Relaxed structures from a DFT study of these cases:
- (2,4-dimethylpentadienyl)(ethylcyclopentadienyl)ruthenium adsorbed on a full inhibitor layer of butylphosphonic acid (bound by BuPO3H2 + OH* → PC4H10O3* + H2O; 3.4 per nm²) on amorphous SiO2 with 4.1 OH per nm²
- the reaction [C4H9O3P]H* + Ru(EtCp)(dmpd) → [C4H9O3P]Ru(EtCp)* + Hdmpd (Ru(EtCp)(dmpd) = (2,4-dimethylpentadienyl)(ethylcyclopentadienyl)ruthenium) at a full inhibitor layer of butylphosphonic acid (bound by BuPO3H2 + OH* → PC4H10O3* + H2O; 3.4 per nm²) on amorphous SiO2 with 4.1 OH per nm²
- the reaction O-H* + Ru(EtCp)(dmpd) → O-Ru(EtCp)* + Hdmpd (Ru(EtCp)(dmpd) = (2,4-dimethylpentadienyl)(ethylcyclopentadienyl)ruthenium) at a full inhibitor layer of butylphosphonic acid (bound by BuPO3H2 + OH* → PC4H10O3* + H2O; 3.4 per nm²) on amorphous SiO2 with 4.1 OH per nm²
- (2,4-dimethylpentadienyl)(ethylcyclopentadienyl)ruthenium adsorbed on a full inhibitor layer of butylphosphonic acid (bound by BuPO3H2 + OH* → PC4H10O3* + H2O; 3.4 per nm²), less one molecule per cell, on amorphous SiO2 with 4.1 OH per nm²
- the reaction [C4H9O3P]H* + Ru(EtCp)(dmpd) → [C4H9O3P]Ru(EtCp)* + Hdmpd (Ru(EtCp)(dmpd) = (2,4-dimethylpentadienyl)(ethylcyclopentadienyl)ruthenium) at a full inhibitor layer of butylphosphonic acid (bound by BuPO3H2 + OH* → PC4H10O3* + H2O; 3.4 per nm²), less one molecule per cell, on amorphous SiO2 with 4.1 OH per nm²
- the reaction O-H* + Ru(EtCp)(dmpd) → O-Ru(EtCp)* + Hdmpd (Ru(EtCp)(dmpd) = (2,4-dimethylpentadienyl)(ethylcyclopentadienyl)ruthenium) at a full inhibitor layer of butylphosphonic acid (bound by BuPO3H2 + OH* → PC4H10O3* + H2O; 3.4 per nm²), less one molecule per cell, on amorphous SiO2 with 4.1 OH per nm²

They can include metastable forms and reference structures, such as a clean host or a free molecule. Learned potentials proposed many of the starting structures, and made any amorphous part.

A slab (C34H77O70P5RuSi29), relaxed in r2SCAN+rVV10 with the first 34 atoms held:
216
Lattice="12.0481 0 0 -0.1842 12.0409 0 0 0 32.5" pbc="T T F"
H 6.495 8.504 6
H 1.397 2.37 6.221
H 5.891 4.253 6.189
H 11.44 11.547 6.236
O 0.269 11.591 6.618
O 0.771 2.226 6.933
O 8.161 3.645 7.092
H 10.633 4.226 7.212
Si 6.606 3.958 7.436
Si 6.571 8.685 7.449
Si 0.771 0.764 7.654
O 7.192 10.182 7.744
H 2.94 4.14 7.884
Si 9.444 3.98 8.027
O 5.941 2.668 8.148
O 7.549 7.546 8.092
O 5.076 8.57 8.086
O 2.237 0.405 8.21
O 6.488 5.182 8.481
O 9.145 0.083 8.704
O 11.695 0.874 8.784
O 9.067 5.368 8.81
O 3.884 10.753 8.875
O 9.703 2.679 8.951
Si 7.654 6.183 8.968
Si 7.948 10.878 9.001
Si 3.326 0.06 9.347
Si 10.2 1.178 9.301
Si 4.285 9.267 9.312
O 8.806 9.659 9.647
O 2.968 8.441 9.835
O 6.863 11.426 10.101
O 5.329 9.28 10.562
O 2.308 11.819 10.685
Si 3.005 4.299 9.333
O 3.004 5.894 9.49
O 4.47 1.164 9.659
Si 5.359 2.517 9.665
O 4.373 3.746 9.985
O 1.79 3.608 10.155
O 7.303 6.471 10.508
Si 2.855 7.032 10.592
O 6.519 2.633 10.802
O 10.318 1.089 10.901
Si 9.197 9.478 11.215
O 1.41 6.829 11.309
O 11.711 3.264 11.533
O 10.677 10.023 11.479
O 4.133 7.044 11.609
Si 1.275 3.314 11.666
O 9.031 7.96 11.736
Si 7.106 11.483 11.714
O 9.021 3.174 11.773
Si 10.43 2.357 11.915
Si 7.683 7.079 11.944
Si 4.992 8.407 11.929
Si 7.582 2.448 12.014
Si 1.994 0.305 12.125
O 7.915 0.87 12.07
O 8.181 10.361 12.098
O 1.967 1.938 12.21
O 0.294 11.866 12.302
O 6.447 7.986 12.494
O 1.636 4.587 12.645
Si 1.113 6.124 12.739
Si 11.428 10.637 12.766
O 5.874 11.274 12.753
O 3.987 9.256 12.874
O 7.994 5.884 12.975
O 0.322 9.405 13.245
O 11.619 6.187 13.275
O 2.697 11.597 13.264
O 10.724 1.806 13.386
O 7.07 2.807 13.51
O 1.872 7.139 13.79
O 10.408 11.243 13.887
Si 3.339 10.274 13.956
H 4.073 6.569 14.254
Si 1.102 8.5 14.33
Si 5.899 11.349 14.393
Si 10.275 0.704 14.47
Si 8.422 5.631 14.506
O 4.949 6.823 14.583
O 9.103 4.202 14.721
O 8.739 1.036 14.809
Si 11.19 6.555 14.811
O 6.189 0.813 14.909
Si 7.377 1.917 14.853
O 9.575 6.765 14.918
O 2.271 9.461 14.894
O 7.116 10.416 14.947
O 4.51 10.752 14.945
O -0.084 7.922 15.29
O 5.003 4.411 15.392
O 7.109 5.918 15.442
P 5.546 5.768 15.614
O 11.236 0.98 15.744
H 9.44 4.061 15.662
O 11.731 5.366 15.775
H 8.684 8.149 15.79
O 7.309 2.775 16.222
O 7.93 8.484 16.309
P 7.723 10.045 16.37
H 1.059 11.199 16.492
H 11.503 10.459 16.591
O 8.978 10.788 16.628
H 4.976 3.4 16.656
H 3.103 6.615 16.672
O 10.006 4.144 17.14
C 0.176 11.083 17.13
P 11.635 0.654 17.238
P 11.275 4.914 17.248
C 5.195 6.438 17.229
H 5.542 7.476 17.232
H 5.569 9.64 17.244
O 5.132 2.813 17.451
C 3.696 6.333 17.55
H 10.465 7.111 17.563
C 6.432 10.229 17.571
H 6.15 11.289 17.563
H 9.491 11.946 17.647
P 6.651 2.462 17.658
O 0.483 1.703 17.783
H 0.419 3.122 17.799
H 3.45 5.29 17.769
O 0.433 4.171 17.85
H 5.788 5.898 17.969
O 10.314 0.552 18.062
O 6.876 1.094 18.147
C 11.14 6.464 18.138
H 0.078 6.941 18.112
H 7.425 4.656 18.167
H 0.694 9.361 18.288
H 3.402 8.274 18.436
H 2.66 10.864 18.431
C 0.553 10.434 18.466
C 7.375 3.71 18.716
C 3.293 7.221 18.724
H 8.413 3.409 18.881
H 2.227 7.066 18.924
H 7.145 8.783 19.025
C 6.882 9.848 18.983
C 1.813 10.997 19.116
H 2.378 2.287 19.209
H 7.788 10.41 19.236
H 11.759 10.515 19.163
H 1.887 0.032 19.27
H 9.637 5.866 19.553
C 10.62 6.347 19.568
H 9.95 8.39 19.593
H 4.873 9.649 19.717
H 5.558 4.06 19.848
H 5.148 7.168 19.861
H 10.804 2.922 20.004
C 6.62 3.865 20.037
C 4.087 6.941 19.991
C 5.798 10.157 20.008
H 5.587 11.231 19.971
H 11.904 0.83 20.182
C 2.628 2.711 20.17
H 1.451 4.594 20.161
H 11.277 5.693 20.151
C 10.522 7.713 20.24
H 3.998 5.889 20.273
H 7.145 5.927 20.335
H 11.526 8.147 20.319
H 2.227 9.244 20.33
C 2.102 10.323 20.45
H 6.656 2.92 20.589
C 2.133 3.941 20.683
H 3.731 7.547 20.827
C 7.206 4.982 20.892
H 3.007 10.721 20.913
H 4.047 1.211 21.032
C 10.48 2.892 21.046
H 8.272 4.792 21.047
C 3.485 2.126 21.146
H 9.465 2.48 21.053
H 1.281 10.489 21.151
C -0.013 0.895 21.257
H 10.439 3.911 21.436
C 6.196 9.74 21.416
H 8.845 7.292 21.547
H 6.405 8.667 21.464
H 1.232 6.542 21.57
C 9.875 7.65 21.616
H 7.096 10.267 21.742
H -0.179 11.975 21.753
C 11.393 2.016 21.859
Ru 1.491 2.252 22.032
C 2.674 4.141 21.992
H 5.445 5.32 22.11
H 9.855 8.633 22.09
H 5.403 9.954 22.135
C 6.513 5.132 22.238
C 3.509 3.013 22.276
H 10.419 6.971 22.276
H 0.336 5.463 22.643
C 1.209 6.118 22.577
H 6.614 4.218 22.828
H 3.345 6.004 22.763
H 6.936 5.955 22.818
C 2.482 5.336 22.874
C 11.694 2.408 23.197
H 4.079 2.869 23.183
H 1.079 6.943 23.278
H 0.806 11.877 23.286
H 11.233 3.33 23.543
C 1.47 0.76 23.583
H 2.491 5.011 23.918
C 0.707 1.895 24.002
H 2.389 0.6 24.143
C 1.095 2.67 25.232
H 0.793 3.717 25.172
H 2.175 2.627 25.386
H 0.624 2.232 26.118

A slab (C34H77O70P5RuSi29), relaxed in r2SCAN+rVV10 with the first 34 atoms held:
216
Lattice="12.0481 0 0 -0.1842 12.0409 0 0 0 32.5" pbc="T T F"
H 6.495 8.504 6
H 1.397 2.37 6.221
H 5.891 4.253 6.189
H 11.44 11.547 6.236
O 0.269 11.591 6.618
O 0.771 2.226 6.933
O 8.161 3.645 7.092
H 10.633 4.226 7.212
Si 6.606 3.958 7.436
Si 6.571 8.685 7.449
Si 0.771 0.764 7.654
O 7.192 10.182 7.744
H 2.94 4.14 7.884
Si 9.444 3.98 8.027
O 5.941 2.668 8.148
O 7.549 7.546 8.092
O 5.076 8.57 8.086
O 2.237 0.405 8.21
O 6.488 5.182 8.481
O 9.145 0.083 8.704
O 11.695 0.874 8.784
O 9.067 5.368 8.81
O 3.884 10.753 8.875
O 9.703 2.679 8.951
Si 7.654 6.183 8.968
Si 7.948 10.878 9.001
Si 3.326 0.06 9.347
Si 10.2 1.178 9.301
Si 4.285 9.267 9.312
O 8.806 9.659 9.647
O 2.968 8.441 9.835
O 6.863 11.426 10.101
O 5.329 9.28 10.562
O 2.308 11.819 10.685
Si 2.992 4.302 9.33
O 3.018 5.897 9.464
O 4.476 1.16 9.663
Si 5.35 2.523 9.66
O 4.355 3.739 9.988
O 1.771 3.624 10.153
O 7.307 6.468 10.515
Si 2.858 7.025 10.577
O 6.513 2.672 10.797
O 10.311 1.082 10.901
Si 9.193 9.48 11.216
O 1.415 6.808 11.28
O 10.681 10.014 11.447
O 11.711 3.242 11.563
O 4.134 7.04 11.589
Si 1.274 3.32 11.671
Si 7.097 11.483 11.716
O 9.032 3.161 11.797
O 9.007 7.971 11.752
Si 10.439 2.326 11.946
Si 4.983 8.397 11.923
O 7.891 0.883 12.041
Si 7.585 2.456 11.989
Si 7.676 7.066 11.961
Si 2 0.317 12.119
O 8.183 10.373 12.101
O 1.985 1.947 12.203
O 0.304 11.867 12.275
O 6.414 7.94 12.532
O 1.644 4.586 12.647
Si 1.135 6.129 12.727
Si 11.46 10.616 12.722
O 5.881 11.294 12.78
O 4.005 9.259 12.885
O 8.021 5.881 12.992
O 11.632 6.208 13.237
O 0.367 9.387 13.167
O 2.717 11.621 13.252
O 10.731 1.739 13.401
O 7.03 2.809 13.497
H 5.622 4.223 13.816
O 1.886 7.154 13.761
Si 3.341 10.293 13.947
O 10.458 11.188 13.862
O 5.247 5.078 14.092
Si 1.117 8.504 14.291
Si 5.896 11.356 14.425
Si 10.266 0.614 14.473
Si 8.517 5.584 14.498
O 9.262 4.171 14.59
O 8.701 0.936 14.675
Si 7.407 1.873 14.811
Si 11.244 6.559 14.788
H 4.557 7.426 14.825
O 6.176 0.83 14.95
O 9.63 6.736 14.934
O 2.258 9.492 14.866
O 7.085 10.414 14.988
O 4.497 10.766 14.956
O -0.071 7.948 15.258
H 9.645 3.962 15.497
O 7.235 5.752 15.502
P 5.658 5.486 15.57
O 11.844 5.368 15.702
O 11.111 0.97 15.796
C 4.875 7.082 15.812
H 8.788 8.128 15.754
O 7.495 2.795 16.136
H 5.644 7.774 16.165
H 0.657 10.935 16.235
O 8.044 8.507 16.256
P 7.936 10.083 16.297
O 9.226 10.791 16.308
H 3.039 6.177 16.535
O 5.301 4.493 16.601
H 3.09 7.933 16.634
C 3.685 7.026 16.783
O 10.277 3.892 16.985
P 11.473 4.768 17.146
P 11.74 0.698 17.21
H 11.317 10.409 17.184
H 2.912 10.542 17.227
C 0.138 11.068 17.19
H 5.283 2.919 17.427
O 0.804 1.662 17.458
H 0.738 3.032 17.563
H 5.977 9.74 17.593
H 2.758 0.16 17.684
P 7.314 2.454 17.688
O 0.706 4.098 17.656
C 6.891 10.331 17.719
O 5.773 2.17 17.842
H 10.283 6.704 17.761
H 6.617 11.389 17.754
H 7.636 4.793 17.854
H -0.023 6.939 17.875
C 2.544 11.17 18.046
H 9.656 0.971 18.082
O 8.1 1.263 18.09
C 11.213 6.248 18.129
O 10.629 0.8 18.288
C 4.085 6.946 18.253
H 4.745 6.088 18.404
C 1.1 10.788 18.354
H 4.663 7.842 18.517
C 7.708 3.968 18.566
H 1.051 9.722 18.606
H 8.757 3.883 18.854
H 2.311 5.908 18.935
H 7.998 8.9 18.895
H 2.191 7.672 19.026
C 7.649 9.934 18.992
H 4.472 11.325 19.021
H 8.542 10.563 19.079
H 3.065 3.413 19.154
C 2.868 6.822 19.16
H 0.765 11.322 19.248
C 3.451 11.024 19.256
H 2.446 1.788 19.43
H 5.759 4.228 19.459
C 11.147 6.069 19.643
H 3.473 9.992 19.619
H 7.048 6.356 19.707
C 6.806 4.223 19.774
H 0.21 2.325 19.9
C 2.839 2.672 19.931
H 10.392 5.321 19.909
H 0.053 5.678 20.008
H 9.847 7.749 19.968
H 11.552 8.147 19.998
H 3.107 11.658 20.078
H 3.147 6.788 20.215
H 5.905 9.45 20.155
C 10.822 7.395 20.324
C 6.811 10.058 20.257
H 3.78 2.419 20.424
H 6.478 11.094 20.37
H 6.906 3.407 20.498
C 7.126 5.552 20.45
H 10.152 1.808 20.684
C 0.473 2.95 20.748
H 11.461 0.035 20.849
H 8.168 5.553 20.792
C 1.86 3.252 20.915
H 10.971 10.334 20.894
H 9.43 3.334 21.208
H 5.151 5.845 21.286
H 7.924 8.584 21.394
H 1.338 10.832 21.367
C 10.145 2.548 21.484
C 7.59 9.621 21.489
C 11.264 11.198 21.496
C 6.192 5.834 21.618
H 8.48 10.24 21.626
C 11.498 3.167 21.719
C 10.821 7.311 21.842
C 2.32 3.987 22.049
H 6.406 6.795 22.087
C 0.58 10.986 22.139
H 3.398 3.964 22.199
H 10.13 6.54 22.195
H 11.813 7.053 22.218
H 1.872 4.928 22.339
H 10.526 8.261 22.292
H 10.492 11.357 22.252
H 9.766 2.084 22.396
H 6.282 5.061 22.385
H 6.986 9.695 22.395
H 3.369 0.29 22.512
Ru 1.161 2.285 22.719
H 0.562 10.062 22.732
C 11.763 3.859 22.942
C 1.204 0.065 23.029
H 0.171 4.838 22.959
C 2.535 0.577 23.137
H 10.991 3.741 23.702
C 0.427 0.703 24.05
C 2.581 1.502 24.222
H 11.431 0.523 24.259
H 3.443 2.068 24.539
C 1.284 1.579 24.793
H 0.995 2.197 25.629

A slab (C20H57O70P5Si29), relaxed in r2SCAN+rVV10 with the first 34 atoms held:
181
Lattice="12.0481 0 0 -0.1842 12.0409 0 0 0 30" pbc="T T F"
H 6.495 8.504 6
H 1.397 2.37 6.221
H 5.891 4.253 6.189
H 11.44 11.547 6.236
O 0.269 11.591 6.618
O 0.771 2.226 6.933
O 8.161 3.645 7.092
H 10.633 4.226 7.212
Si 6.606 3.958 7.436
Si 6.571 8.685 7.449
Si 0.771 0.764 7.654
O 7.192 10.182 7.744
H 2.94 4.14 7.884
Si 9.444 3.98 8.027
O 5.941 2.668 8.148
O 7.549 7.546 8.092
O 5.076 8.57 8.086
O 2.237 0.405 8.21
O 6.488 5.182 8.481
O 9.145 0.083 8.704
O 11.695 0.874 8.784
O 9.067 5.368 8.81
O 3.884 10.753 8.875
O 9.703 2.679 8.951
Si 7.654 6.183 8.968
Si 7.948 10.878 9.001
Si 3.326 0.06 9.346
Si 10.2 1.178 9.301
Si 4.285 9.267 9.312
O 8.806 9.659 9.647
O 2.968 8.441 9.835
O 6.863 11.426 10.101
O 5.329 9.28 10.562
O 2.308 11.819 10.685
Si 3.005 4.299 9.333
O 3.005 5.894 9.491
O 4.47 1.164 9.66
Si 5.359 2.517 9.664
O 4.373 3.745 9.985
O 1.791 3.607 10.155
O 7.306 6.469 10.509
Si 2.855 7.033 10.593
O 6.522 2.635 10.796
O 10.321 1.089 10.901
Si 9.196 9.479 11.216
O 1.411 6.829 11.311
O 11.714 3.263 11.538
O 10.675 10.025 11.484
O 4.133 7.045 11.61
Si 1.279 3.313 11.667
O 9.033 7.961 11.736
Si 7.105 11.484 11.714
O 9.026 3.173 11.767
Si 10.434 2.356 11.917
Si 7.686 7.079 11.944
Si 4.994 8.408 11.929
Si 7.586 2.449 12.006
Si 1.993 0.303 12.125
O 7.916 0.871 12.065
O 8.179 10.361 12.098
O 1.969 1.936 12.21
O 0.294 11.863 12.304
O 6.451 7.989 12.49
O 1.642 4.585 12.645
Si 1.116 6.121 12.742
Si 11.428 10.636 12.771
O 5.872 11.278 12.753
O 3.991 9.254 12.879
O 7.995 5.887 12.979
O 11.624 6.179 13.284
O 0.318 9.402 13.251
O 2.696 11.594 13.262
O 10.726 1.803 13.389
O 7.072 2.813 13.5
O 1.876 7.139 13.789
O 10.413 11.243 13.896
Si 3.338 10.273 13.957
H 4.111 6.553 14.222
Si 1.101 8.496 14.333
Si 5.892 11.358 14.393
Si 10.273 0.705 14.475
Si 8.435 5.615 14.502
O 4.986 6.798 14.558
O 9.126 4.188 14.696
O 8.732 1.027 14.798
Si 7.377 1.918 14.839
Si 11.198 6.543 14.823
O 6.18 0.826 14.899
O 9.582 6.75 14.926
O 2.269 9.461 14.895
O 4.504 10.76 14.947
O 7.106 10.428 14.953
O -0.079 7.914 15.298
O 5.005 4.385 15.363
O 7.123 5.876 15.451
H 9.466 4.032 15.636
P 5.558 5.736 15.595
O 11.214 0.986 15.762
O 11.741 5.359 15.787
H 8.686 8.144 15.769
O 7.319 2.781 16.207
O 7.917 8.468 16.271
P 7.706 10.027 16.368
H 1.024 11.183 16.494
H 4.988 3.381 16.637
H 3.154 6.816 16.559
H 11.463 10.451 16.587
O 8.957 10.767 16.65
O 10.024 4.074 17.105
C 0.139 11.068 17.128
P 11.277 4.864 17.246
C 5.177 6.399 17.207
H 5.55 9.589 17.223
P 11.612 0.646 17.255
H 5.603 7.405 17.261
O 5.149 2.813 17.443
C 3.659 6.404 17.44
H 3.308 5.374 17.548
P 6.665 2.44 17.635
H 10.391 7.028 17.608
C 6.411 10.17 17.573
H 6.127 11.228 17.599
H 9.468 11.94 17.664
O 0.472 1.676 17.811
H 0.432 3.087 17.818
O 0.442 4.14 17.849
H 5.685 5.789 17.958
O 10.292 0.541 18.081
O 6.883 1.059 18.091
H 0.013 6.902 18.142
H 7.461 4.615 18.195
C 11.092 6.393 18.164
H 0.685 9.349 18.282
H 3.504 8.278 18.486
C 0.509 10.416 18.463
H 2.606 10.888 18.475
C 7.393 3.66 18.726
C 3.254 7.225 18.661
H 2.164 7.184 18.757
H 8.423 3.34 18.905
H 7.126 8.668 18.966
C 6.868 9.735 18.968
H 11.699 10.47 19.143
C 1.739 11.017 19.135
H 1.79 0.055 19.25
H 7.779 10.281 19.232
H 9.612 5.749 19.584
C 10.597 6.226 19.598
H 9.9 8.257 19.718
H 4.868 9.513 19.727
H 5.563 4.042 19.813
H 4.978 6.835 19.932
C 6.609 3.799 20.031
C 3.889 6.744 19.958
C 5.8 10.007 20.02
H 5.591 11.081 20.031
H 11.263 5.552 20.146
H 3.644 5.695 20.14
C 10.513 7.57 20.315
H 7.216 5.824 20.41
H 11.514 8.016 20.353
H 2.149 9.295 20.394
C 2.012 10.376 20.488
H 6.596 2.835 20.55
H 3.539 7.325 20.813
C 7.197 4.865 20.947
H 2.911 10.786 20.952
H 8.242 4.619 21.162
H 1.177 10.544 21.173
H 6.419 8.455 21.404
C 6.22 9.53 21.403
H 8.916 7.086 21.698
C 9.942 7.46 21.721
H 7.132 10.035 21.73
H 5.382 5.284 22.059
H 5.445 9.724 22.146
C 6.425 5.019 22.249
H 9.932 8.429 22.222
H 10.531 6.773 22.332
H 6.43 4.086 22.816
H 6.857 5.796 22.883

A slab (C20H57O70P5Si29), relaxed in r2SCAN+rVV10 with the first 34 atoms held:
181
Lattice="12.0481 0 0 -0.1842 12.0409 0 0 0 30" pbc="T T F"
H 6.495 8.504 6
H 1.397 2.37 6.221
H 5.891 4.253 6.189
H 11.44 11.547 6.236
O 0.269 11.591 6.618
O 0.771 2.226 6.933
O 8.161 3.645 7.092
H 10.633 4.226 7.212
Si 6.606 3.958 7.436
Si 6.571 8.685 7.449
Si 0.771 0.764 7.654
O 7.192 10.182 7.744
H 2.94 4.14 7.884
Si 9.444 3.98 8.027
O 5.941 2.668 8.148
O 7.549 7.546 8.092
O 5.076 8.57 8.086
O 2.237 0.405 8.21
O 6.488 5.182 8.481
O 9.145 0.083 8.704
O 11.695 0.874 8.784
O 9.067 5.368 8.81
O 3.884 10.753 8.875
O 9.703 2.679 8.951
Si 7.654 6.183 8.968
Si 7.948 10.878 9.001
Si 3.326 0.06 9.346
Si 10.2 1.178 9.301
Si 4.285 9.267 9.312
O 8.806 9.659 9.647
O 2.968 8.441 9.835
O 6.863 11.426 10.101
O 5.329 9.28 10.562
O 2.308 11.819 10.685
Si 2.996 4.303 9.328
O 3.001 5.897 9.466
O 4.471 1.164 9.662
Si 5.35 2.524 9.66
O 4.363 3.747 9.986
O 1.781 3.61 10.147
O 7.31 6.466 10.515
Si 2.851 7.027 10.579
O 6.512 2.664 10.796
O 10.309 1.088 10.902
Si 9.191 9.485 11.218
O 1.407 6.809 11.288
O 11.714 3.256 11.536
O 10.667 10.04 11.475
O 4.134 7.037 11.581
Si 1.279 3.317 11.663
O 9.014 7.973 11.746
Si 7.093 11.482 11.716
O 9.025 3.171 11.781
Si 10.437 2.351 11.924
Si 4.99 8.388 11.918
Si 7.582 2.458 11.994
Si 7.69 7.058 11.96
Si 1.997 0.311 12.122
O 7.88 0.882 12.062
O 8.177 10.37 12.102
O 1.981 1.943 12.204
O 0.298 11.876 12.299
O 6.424 7.931 12.529
O 1.654 4.581 12.64
Si 1.131 6.12 12.733
Si 11.429 10.647 12.76
O 5.873 11.262 12.766
O 4 9.247 12.873
O 8.072 5.867 12.973
O 0.316 9.41 13.225
O 11.637 6.159 13.276
O 2.712 11.606 13.253
O 10.729 1.797 13.392
O 7.032 2.846 13.488
H 5.607 4.37 13.515
O 5.307 5.264 13.752
O 1.87 7.16 13.758
Si 3.341 10.275 13.941
O 10.423 11.25 13.891
Si 1.099 8.503 14.307
Si 5.886 11.362 14.408
Si 10.254 0.7 14.474
Si 8.489 5.578 14.507
H 4.301 7.428 14.648
O 8.695 1.01 14.722
O 9.195 4.152 14.698
Si 7.364 1.914 14.824
Si 11.235 6.529 14.82
O 6.145 0.848 14.867
O 9.619 6.718 14.938
O 2.263 9.473 14.864
O 4.502 10.745 14.947
O 7.095 10.467 15.009
P 5.565 5.562 15.29
O -0.077 7.924 15.276
O 7.145 5.771 15.422
H 9.523 4.026 15.642
C 4.809 7.164 15.578
H 5.605 7.894 15.742
H 8.81 8.137 15.662
O 11.118 1.042 15.793
O 11.802 5.36 15.783
H 0.97 11.343 15.936
O 8.028 8.474 16.135
O 7.327 2.775 16.184
O 5.044 4.508 16.174
P 7.856 10.025 16.332
H 3.043 6.378 16.537
H 11.646 10.414 16.549
O 9.131 10.762 16.487
C 3.798 7.147 16.733
H 3.28 8.112 16.733
C 0.367 11.141 16.828
H 4.907 3.056 16.985
H 3.122 11.291 17.107
P 11.728 0.618 17.189
O 10.065 4.21 17.178
P 11.373 4.914 17.275
O 5.219 2.254 17.471
H 5.817 9.607 17.478
P 6.783 2.336 17.644
O 0.564 1.675 17.729
C 6.76 10.103 17.728
H 9.663 11.812 17.7
H 0.502 3.079 17.767
O 0.522 4.127 17.827
H 0.205 7.023 17.814
H 1.469 9.565 17.778
H 10.492 7.032 17.876
H 6.564 11.164 17.917
H 6.96 4.657 18.036
C 1.265 10.628 17.957
O 10.533 0.332 18.148
O 7.353 1.062 18.105
H 4.995 5.995 18.1
C 4.401 6.911 18.113
C 2.585 11.386 18.057
H 2.57 0.41 18.19
C 11.383 6.469 18.181
H 5.089 7.729 18.357
C 7.146 3.771 18.649
H 7.61 8.387 18.742
H 8.217 3.75 18.862
C 7.447 9.452 18.941
H 0.729 10.678 18.912
H 2.691 5.923 18.991
H 3.709 9.821 19.055
H 8.439 9.901 19.069
C 3.324 6.793 19.182
H 2.681 7.679 19.198
C 3.462 10.879 19.189
H 4.396 11.439 19.24
H 5.24 3.754 19.663
C 11.451 6.348 19.703
C 6.301 3.806 19.925
H 10.162 4.646 19.983
H 0.309 5.8 19.977
H 9.33 6.188 19.981
H 6.335 5.943 20.133
H 11.561 7.358 20.115
H 5.682 9.154 20.142
H 3.757 6.683 20.178
C 6.672 9.611 20.243
H 2.959 10.978 20.155
C 10.236 5.682 20.333
H 6.504 10.676 20.433
H 6.513 2.92 20.532
C 6.551 5.063 20.75
H 7.613 5.123 21.003
H 7.58 7.911 21.241
C 7.415 8.978 21.412
H 8.392 9.447 21.552
H 4.651 5.033 21.796
C 10.301 5.714 21.853
C 5.717 5.104 22.023
H 11.202 5.213 22.214
H 10.322 6.743 22.221
H 9.443 5.216 22.308
H 6.859 9.083 22.345
H 5.881 6.029 22.579
H 5.968 4.269 22.681
